Relaxed structures from a DFT study of the gas-phase reaction MoOF4 + B(OH)(OSiH3)2 → Mo(OB(OSiH3)2)(OH)F4; second reactant: a molecular model of boron's hydroxyl, surface modeled: silica

They can include metastable forms and fragments. Learned potentials proposed many of the starting structures.

A free molecule (1 B, 4 F, 7 H, 1 Mo, 4 O and 2 Si atoms, singlet), relaxed in ωB97X-D3(BJ):
19
pbc="F F F"
Mo -1.294 -2.075 0.817
F 0.034 -3.35 0.987
F -1.001 -1.713 2.596
F -2.691 -3.137 1.338
F -1.522 -2.73 -0.887
O -2.435 -0.678 0.573
H -2.159 0.209 0.251
O 0.052 -0.894 0.271
B 0.27 0.394 -0.159
O -0.811 1.236 -0.282
Si -0.745 2.831 -0.805
H 0.096 3.618 0.124
H -0.199 2.873 -2.18
H -2.146 3.305 -0.779
O 1.515 0.833 -0.455
Si 2.954 -0.016 -0.366
H 4.007 0.928 -0.798
H 2.893 -1.184 -1.275
H 3.181 -0.45 1.031

The reactants' complex (1 B, 4 F, 7 H, 1 Mo, 4 O and 2 Si atoms, singlet), relaxed in ωB97X-D3(BJ):
19
pbc="F F F"
Mo 1.769 -0.904 2.163
F 0.668 0.116 3.241
F 2.302 -1.895 0.704
F 2.063 0.625 1.161
F 0.824 -2.381 2.753
O 3.117 -0.974 3.084
O -0.249 -0.858 0.857
H -0.928 -1.339 1.349
B -0.825 -0.09 -0.16
O -2.184 -0.101 -0.232
Si -3.124 0.698 -1.353
H -2.918 2.161 -1.233
H -2.771 0.244 -2.719
H -4.527 0.347 -1.041
O -0.071 0.613 -1.022
Si 1.411 0.872 -1.716
H 1.158 0.995 -3.173
H 1.968 2.141 -1.201
H 2.317 -0.269 -1.463
